Relaxed structures: C2/m CuNbO3(110) on F-43m InSb(100)

1 cell of CuNbO3(110) on 2 of InSb(100), with [001] along [001]; the film is strained by +3.3% and −2.6% in the plane and −0.1% along its normal. The learned potential PET-MAD placed the film on the substrate, for up to three pairs of terminations. DFT then relaxed up to 6 Å on each side of the interface, with the rest of the substrate held and the rest of the film rigid, and the same atoms of each slab alone.

The interface (16 Cu, 14 In, 16 Nb, 48 O and 14 Sb atoms), relaxed in r2SCAN+rVV10:
108
Lattice="4.6157 4.6157 0 -4.6157 4.6157 0 0 0 60.48" pbc="T T F"
Sb -0.364 2.307 7.335
Sb 0.401 6.923 7.337
In -2.288 6.902 7.36
In -4.61 4.614 9.031
In 0.002 4.613 9.03
Sb -2.303 4.629 10.689
Sb 2.312 4.602 10.686
In -2.308 2.308 12.302
In 2.308 2.308 12.302
Sb 0 2.308 13.934
Sb 0 6.923 13.934
In 0 0 15.566
In 0 4.616 15.566
Sb -2.308 4.616 17.197
Sb 2.308 4.616 17.197
In -2.308 2.308 18.829
In 2.308 2.308 18.829
Sb 0 2.308 20.461
Sb 0 6.923 20.461
In 0 0 22.093
In 0 4.616 22.093
Sb 2.285 4.54 23.728
Sb -2.291 4.576 23.698
In 2.318 6.877 25.317
In -2.263 6.831 25.395
Sb 0.052 7.418 26.91
Sb -0.031 2.032 27.114
In 0.003 4.778 27.501
O -1.998 5.032 28.452
O 2.015 4.842 29.104
O 0.187 8.694 29.745
Cu 1.603 3.26 29.91
Nb 3.491 5.604 29.881
O -1.784 2.779 30.06
Nb -2.52 4.548 30.08
Cu -0.448 7.088 30.41
O 0.934 1.709 30.61
O -0.955 5.419 31.02
O 3.468 5.345 31.817
O -2.989 4.436 32.245
Cu 2.959 3.687 32.426
Nb 0.537 1.574 32.693
O -0.235 3.287 32.718
Cu 0.981 7.491 32.879
Nb -0.989 5.039 33.025
O -2.272 6.729 33.145
O 0.48 5.921 33.556
O -0.026 0.888 34.342
O -1.742 4.509 34.738
O 2.384 4.126 35.51
O 0.574 7.951 35.978
Nb 3.886 4.932 36.067
Cu 1.919 2.565 36.248
O -1.45 2.123 36.36
Nb -2.177 3.83 36.427
Cu -0.044 6.371 36.696
O -3.343 5.62 36.891
O -0.584 4.714 37.288
O 3.849 4.673 38.081
O -2.626 3.768 38.478
Cu -1.305 7.628 38.668
Nb 0.827 0.941 38.943
O 0.086 2.644 39.005
Cu 1.358 6.816 39.117
Nb -0.625 4.448 39.303
O -1.927 6.055 39.39
O 0.875 5.262 39.852
O -4.227 4.882 40.633
O -1.327 3.887 41.029
O 2.798 3.505 41.801
O 0.988 7.329 42.269
Nb 4.3 4.311 42.357
Cu -2.283 6.559 42.538
O -1.036 1.502 42.65
Nb -1.763 3.209 42.718
Cu 0.37 5.75 42.987
O -2.929 4.999 43.182
O -0.17 4.093 43.579
O -0.352 8.667 44.372
O -2.211 3.147 44.769
Cu -0.89 7.006 44.958
Nb -3.374 4.935 45.234
O 0.501 2.023 45.295
Cu 1.772 6.195 45.408
Nb -0.211 3.826 45.594
O -1.513 5.433 45.681
O 1.289 4.64 46.142
O -3.813 4.26 46.923
O -0.913 3.266 47.32
O -1.409 7.426 48.12
O 1.316 6.62 48.397
Nb 0.04 8.339 48.655
Cu -1.892 5.835 48.785
O -0.732 0.835 48.925
Nb -1.556 2.541 48.92
Cu 0.759 5.006 49.081
O -2.551 4.279 49.428
O 0.357 3.31 49.693
O 0.068 7.87 50.619
O -1.788 2.404 50.981
Cu -0.457 6.18 51.221
Nb 0.275 3.105 51.554
Cu 2.245 5.408 51.608
Nb -3.032 4.111 51.7
O 0.712 1.264 51.856
O -1.053 4.578 51.994
O 1.742 3.834 52.311
O 1.25 7.92 53.169

The strained slab of C2/m CuNbO3(110) alone (16 Cu, 16 Nb and 48 O atoms), relaxed in r2SCAN+rVV10:
80
Lattice="4.6157 4.6157 0 -4.6157 4.6157 0 0 0 38.4" pbc="T T F"
O -2.206 5.41 6.852
O 1.928 4.893 7.727
O 0.107 8.748 8.039
O -1.656 2.838 8.178
Nb -2.528 4.593 8.316
Cu 1.48 3.315 8.453
Nb 3.405 5.608 8.466
Cu -0.522 7.172 8.81
O 0.828 1.712 9.03
O -1.035 5.48 9.396
O 3.312 5.417 10.335
O -3.027 4.447 10.591
Cu 2.897 3.716 10.91
Nb 0.582 1.572 11.099
O -0.241 3.279 11.084
Cu 0.942 7.5 11.217
Nb -1.016 5.001 11.367
O -2.282 6.73 11.613
O 0.441 5.918 11.87
O -0.041 0.86 12.714
O -1.757 4.481 13.11
O 2.368 4.098 13.882
O 0.558 7.923 14.35
Nb 3.871 4.904 14.438
Cu 1.904 2.537 14.619
O -1.465 2.095 14.731
Nb -2.192 3.802 14.799
Cu -0.059 6.343 15.068
O -3.358 5.592 15.263
O -0.6 4.686 15.659
O 3.834 4.645 16.453
O -2.641 3.741 16.849
Cu -1.32 7.6 17.039
Nb 0.812 0.913 17.315
O 0.071 2.616 17.376
Cu 1.343 6.788 17.489
Nb -0.64 4.42 17.675
O -1.942 6.027 17.762
O 0.86 5.234 18.223
O -4.242 4.854 19.004
O -1.342 3.859 19.401
O 2.783 3.477 20.173
O 0.973 7.302 20.64
Nb -0.331 8.899 20.729
Cu -2.298 6.531 20.91
O -1.051 1.474 21.022
Nb -1.778 3.181 21.09
Cu 0.355 5.722 21.358
O -2.944 4.971 21.554
O -0.185 4.065 21.95
O -0.367 8.639 22.744
O -2.226 3.119 23.14
Cu -0.905 6.979 23.33
Nb -3.389 4.907 23.605
O 0.486 1.995 23.667
Cu 1.757 6.167 23.78
Nb -0.226 3.798 23.966
O -1.528 5.405 24.052
O 1.274 4.612 24.514
O -3.828 4.232 25.295
O -0.928 3.238 25.691
O -1.424 7.398 26.491
O 1.301 6.593 26.768
Nb 0.025 8.311 27.027
Cu -1.907 5.807 27.157
O -0.747 0.807 27.297
Nb -1.571 2.513 27.292
Cu 0.744 4.978 27.453
O -2.566 4.251 27.799
O 0.342 3.282 28.065
O 0.053 7.842 28.991
O -1.804 2.377 29.352
Cu -0.472 6.152 29.593
Nb 0.26 3.077 29.926
Cu 2.23 5.38 29.98
Nb -3.047 4.083 30.071
O 0.697 1.236 30.227
O -1.068 4.55 30.365
O 1.727 3.806 30.683
O 1.235 7.892 31.541

The interface (16 Cu, 14 In, 16 Nb, 48 O and 14 Sb atoms), relaxed in r2SCAN+rVV10:
108
Lattice="4.6157 4.6157 0 -4.6157 4.6157 0 0 0 60.48" pbc="T T F"
Sb -0.364 2.307 6.953
In -2.288 6.902 6.978
Sb 0.401 6.923 6.955
In 0.002 4.613 8.648
In -4.61 4.614 8.65
Sb -2.303 4.629 10.307
Sb 2.312 4.602 10.304
In -2.308 2.308 11.92
In 2.308 2.308 11.92
Sb 0 2.308 13.552
Sb 0 6.923 13.552
In 0 0 15.184
In 0 4.616 15.184
Sb -2.308 4.616 16.816
Sb 2.308 4.616 16.816
In -2.308 2.308 18.448
In 2.308 2.308 18.448
Sb 0 2.308 20.08
Sb 0 6.923 20.08
In 0 0 21.712
In 0 4.616 21.712
Sb 2.291 4.544 23.346
Sb -2.293 4.579 23.31
In -2.198 2.269 24.927
In -2.303 6.829 25.002
Sb 0.064 7.389 26.429
Sb -0.002 2.081 26.762
In 0.263 4.799 27.407
O 2.218 4.905 28.774
Cu -0.511 7.082 28.999
O -1.187 5.333 29.155
O 0.264 8.723 29.44
Cu 1.672 3.312 29.464
Nb -0.999 1.185 29.674
O -1.852 2.847 29.744
O 0.964 1.761 30.087
Nb -2.639 4.625 30.094
O 3.401 5.327 31.486
O -2.654 4.448 31.979
O 1.245 3.959 32.67
O -0.516 7.76 33.109
Nb 2.774 4.739 33.205
Cu 0.79 2.399 33.404
O 2.058 6.561 33.518
Nb -3.279 3.644 33.608
Cu -1.163 6.204 33.871
O 0.172 0.821 34.036
O -1.685 4.527 34.446
O 2.748 4.486 35.24
O 0.889 8.197 35.636
Cu 2.211 2.825 35.826
Nb -0.273 0.754 36.102
O -1.014 2.458 36.163
Cu 0.257 6.63 36.276
Nb -1.726 4.261 36.462
O -3.028 5.868 36.548
O -0.226 5.075 37.01
O 3.904 4.695 37.791
O -2.428 3.7 38.187
O 1.697 3.318 38.959
O -0.113 7.143 39.427
Nb 3.199 4.124 39.516
Cu 1.232 1.757 39.697
O 2.479 5.931 39.809
Nb -2.864 3.022 39.877
Cu -0.731 5.563 40.145
O -4.03 4.812 40.34
O -1.271 3.906 40.737
O 3.163 3.864 41.53
O 1.304 7.576 41.927
Cu -1.991 6.82 42.117
Nb -4.475 4.749 42.392
O -0.6 1.836 42.454
Cu 0.671 6.008 42.566
Nb -1.312 3.639 42.753
O -2.613 5.247 42.839
O 0.189 4.454 43.301
O -0.298 8.689 44.082
O -2.014 3.079 44.478
O 2.111 2.696 45.25
O 0.301 6.521 45.718
Nb -1.002 8.118 45.806
Cu -2.969 5.751 45.987
O 2.894 5.309 46.099
Nb 2.166 7.016 46.167
Cu -0.316 4.942 46.436
O -3.615 4.19 46.631
O -0.857 3.285 47.028
O -1.039 7.858 47.821
O 1.716 6.949 48.216
Cu -1.568 6.184 48.397
Nb -4.065 4.116 48.673
O -0.196 1.189 48.793
Cu 1.127 5.353 48.838
Nb -0.864 3.046 49.03
O -2.201 4.617 49.147
O 0.688 3.777 49.562
O 0.02 7.93 50.334
O -1.568 2.482 50.757
Nb -0.239 7.762 52.209
O 0.877 5.949 52.445
Nb -1.839 1.986 52.513
O 3.571 4.861 52.559
O -1.699 6.828 52.708
Cu 0.108 4.381 53.001
Cu -2.402 5.208 52.978
O -3.171 3.573 53.099
O -0.604 2.815 53.563

The strained slab of C2/m CuNbO3(110) alone (16 Cu, 16 Nb and 48 O atoms), relaxed in r2SCAN+rVV10:
80
Lattice="4.6157 4.6157 0 -4.6157 4.6157 0 0 0 38.4" pbc="T T F"
O 2.478 4.939 6.757
Cu 1.768 3.378 7.318
O 0.395 8.782 7.272
Cu -0.321 7.155 7.498
O 1.034 1.769 7.749
O -1.665 2.908 7.677
Nb -0.895 1.148 7.781
O -0.999 5.559 7.824
Nb -2.483 4.592 8.114
O 3.462 5.339 9.588
O -2.785 4.417 9.987
O 1.23 3.979 10.77
O -0.537 7.766 11.209
Nb 2.765 4.748 11.285
Cu 0.784 2.417 11.507
O 2.061 6.577 11.582
Nb -3.291 3.657 11.659
Cu -1.177 6.203 11.946
O 0.167 0.831 12.12
O -1.697 4.529 12.516
O 2.736 4.487 13.31
O 0.877 8.199 13.706
Cu 2.198 2.827 13.896
Nb -0.286 0.756 14.172
O -1.026 2.459 14.233
Cu 0.245 6.631 14.346
Nb -1.738 4.262 14.532
O -3.04 5.87 14.618
O -0.238 5.077 15.08
O 3.891 4.697 15.861
O -2.44 3.702 16.257
O 1.685 3.319 17.03
O -0.125 7.144 17.497
Nb 3.187 4.126 17.586
Cu 1.22 1.758 17.767
Nb -2.876 3.023 17.947
O 2.467 5.932 17.879
Cu -0.743 5.565 18.215
O -4.042 4.813 18.411
O -1.283 3.908 18.807
O 3.151 3.866 19.601
O 1.292 7.577 19.997
Cu -2.003 6.821 20.187
Nb 0.129 0.134 20.462
O -0.612 1.838 20.524
Cu 0.659 6.01 20.637
Nb -1.324 3.641 20.823
O -2.626 5.248 20.909
O 0.176 4.455 21.371
O -0.31 8.691 22.152
O -2.026 3.08 22.548
O 2.099 2.698 23.32
O 0.289 6.523 23.788
Nb -1.014 8.12 23.877
Cu -2.981 5.752 24.058
O 2.881 5.311 24.17
Nb 2.154 7.018 24.237
Cu -0.329 4.943 24.506
O -3.628 4.192 24.701
O -0.869 3.286 25.098
O -1.051 7.86 25.891
O 1.704 6.95 26.286
Cu -1.581 6.186 26.468
Nb -4.077 4.117 26.743
O -0.209 1.191 26.863
Cu 1.115 5.354 26.908
Nb -0.876 3.047 27.1
O -2.214 4.618 27.217
O 0.676 3.778 27.632
O 0.008 7.931 28.404
O -1.58 2.483 28.827
Nb -0.251 7.764 30.279
O 0.864 5.95 30.515
Nb -1.852 1.988 30.583
O 3.559 4.863 30.629
O -1.711 6.829 30.778
Cu -2.414 5.21 31.048
Cu 0.096 4.383 31.071
O -3.184 3.574 31.169
O -0.616 2.817 31.633

The interface (16 Cu, 14 In, 16 Nb, 48 O and 14 Sb atoms), relaxed in r2SCAN+rVV10:
108
Lattice="4.6157 4.6157 0 -4.6157 4.6157 0 0 0 61.44" pbc="T T F"
Sb 0.006 2.305 6.876
In 0.005 0.554 8.984
In 0.006 4.045 8.988
Sb -2.301 4.619 10.512
Sb 2.311 4.62 10.514
In -2.288 6.929 12.173
In 2.287 6.929 12.171
Sb 0 2.308 13.795
Sb 0 6.923 13.795
In 0 0 15.427
In 0 4.616 15.427
Sb -2.308 4.616 17.058
Sb 2.308 4.616 17.058
In -2.308 2.308 18.69
In 2.308 2.308 18.69
Sb 0 2.308 20.322
Sb 0 6.923 20.322
In 0 0 21.954
In 0 4.616 21.954
Sb -2.308 4.616 23.586
Sb 2.308 4.616 23.586
In 2.223 2.316 25.19
In 2.176 6.913 25.213
Sb -0.089 2.268 26.833
Sb -0.122 6.987 26.903
Sb -0.035 4.595 28.489
In -3.293 4.69 28.477
In 2.997 4.619 29.069
O -2.048 7.042 29.822
O 2.215 6.753 30.503
O -3.121 4.789 31.109
Cu 0.672 6.198 31.285
O 0.218 2.804 31.381
Nb -1.558 3.491 31.408
Nb 2.009 2.099 31.478
Cu -0.126 8.803 31.802
O -0.858 5.488 32.012
O 2.827 3.648 32.406
O -1.854 3.407 33.28
O -2.762 6.215 33.635
Cu 1.092 7.564 33.875
O 0.672 4.337 34.147
Nb -1.013 5.162 34.155
Cu 0.278 0.97 34.255
Nb 2.426 3.605 34.459
O -0.478 6.955 34.578
O 3.313 5.095 34.914
O -1.712 4.59 35.774
O 1.909 2.874 36.17
O 1.526 6.999 36.943
O -3.88 5.189 37.411
Nb -2.283 3.886 37.499
Cu -0.035 6.534 37.68
O -0.477 3.166 37.792
Nb 1.23 2.438 37.86
Cu 3.771 4.571 38.128
O -1.596 5.888 38.324
O 2.114 4.031 38.72
O -2.543 3.849 39.514
O 1.169 1.99 39.91
Cu 0.412 7.927 40.1
O 0.045 4.702 40.437
Nb -1.659 5.443 40.376
Cu -0.399 1.357 40.55
Nb 1.848 3.99 40.736
O -1.161 7.304 40.822
O 2.662 5.49 41.284
O -2.334 5.004 42.065
O 1.287 3.288 42.461
O 0.905 7.413 43.233
O 0.114 0.988 43.701
Nb -2.905 4.3 43.79
Cu -0.656 6.948 43.971
O -1.098 3.58 44.083
Nb 0.609 2.852 44.151
Cu 3.15 4.986 44.419
O -2.217 6.302 44.615
O 1.493 4.445 45.011
O -3.164 4.263 45.804
O 0.547 2.404 46.201
Cu -0.209 8.341 46.391
O -0.577 5.116 46.728
Nb -2.28 5.857 46.666
Cu -1.021 1.772 46.84
Nb 1.226 4.404 47.027
O 2.833 3.103 47.113
O 2.041 5.905 47.575
O -2.955 5.418 48.356
O 0.666 3.702 48.752
O 0.21 7.822 49.552
O -0.595 1.316 49.829
Nb -3.492 4.656 50.088
Cu -1.38 7.339 50.217
Nb -0.059 3.06 50.353
O -1.765 3.883 50.358
Cu 2.406 5.374 50.514
O 1.679 2.064 50.86
O 0.71 4.973 51.125
O -3.962 4.684 52.052
O -0.195 2.827 52.413
Cu 3.58 4.159 52.654
Cu -1.808 2.245 53.041
Nb 0.505 4.89 52.986
Nb 1.512 1.584 53.132
O -1.336 5.327 53.288
O 1.978 3.563 53.426
O 1.234 6.357 53.743
O 0.705 1.25 54.602
